Relaxed crystal structures

Ni2FeAl (Fm-3m), relaxed in PBEsol:
{"group": "Fm-3m", "cell": {"a": 5.666}, "sites": [["Al", "4a", 0, 0, 0], ["Fe", "4b", 0.5, 0.5, 0.5], ["Ni", "8c", 0.25, 0.25, 0.25]]}

FeNiBe2 (I4/mmm), relaxed in r2SCAN:
{"group": "I4/mmm", "cell": {"a": 3.859, "c": 4.944}, "sites": [["Fe", "2a", 0, 0, 0], ["Ni", "2b", 0, 0, 0.5], ["Be", "4d", 0, 0.5, 0.25]]}

Ni2FeAl (I4/mmm), relaxed in r2SCAN:
{"group": "I4/mmm", "cell": {"a": 3.884, "c": 6.159}, "sites": [["Al", "2a", 0, 0, 0], ["Fe", "2b", 0, 0, 0.5], ["Ni", "4d", 0, 0.5, 0.25]]}

UFeSi2 (Cmcm), relaxed in r2SCAN:
{"group": "Cmcm", "cell": {"a": 3.867, "b": 16.85, "c": 3.985}, "sites": [["U", "4c", 0, 0.1089, 0.25], ["Fe", "4c", 0, 0.3262, 0.25], ["Si", "4c", 0, 0.4616, 0.25], ["Si", "4c", 0, 0.7493, 0.25]]}

UFeB2 (Pnma), relaxed in r2SCAN:
{"group": "Pnma", "cell": {"a": 5.763, "b": 5.179, "c": 5.987}, "sites": [["U", "4c", -0.0125, 0.25, 0.645], ["Fe", "4c", 0.191, 0.25, 0.1634], ["B", "8d", 0.3732, 0.0842, 0.4475]]}

NpFeSi2 (Cmcm), relaxed in r2SCAN:
{"group": "Cmcm", "cell": {"a": 4.029, "b": 16.66, "c": 4.021}, "sites": [["Np", "4c", 0, 0.1055, 0.25], ["Fe", "4c", 0, 0.3217, 0.25], ["Si", "4c", 0, 0.4603, 0.25], ["Si", "4c", 0, 0.7508, 0.25]]}

NpFeSi2 (P21/m), relaxed in r2SCAN:
{"group": "P2_1/m", "cell": {"a": 4.263, "b": 3.994, "c": 8.013, "beta": 104.59}, "sites": [["Np", "2e", 0.3892, 0.25, 0.7922], ["Fe", "2e", 0.1068, 0.25, 0.3886], ["Si", "2e", 0.0515, 0.25, 0.0956], ["Si", "2e", 0.6686, 0.25, 0.4963]]}
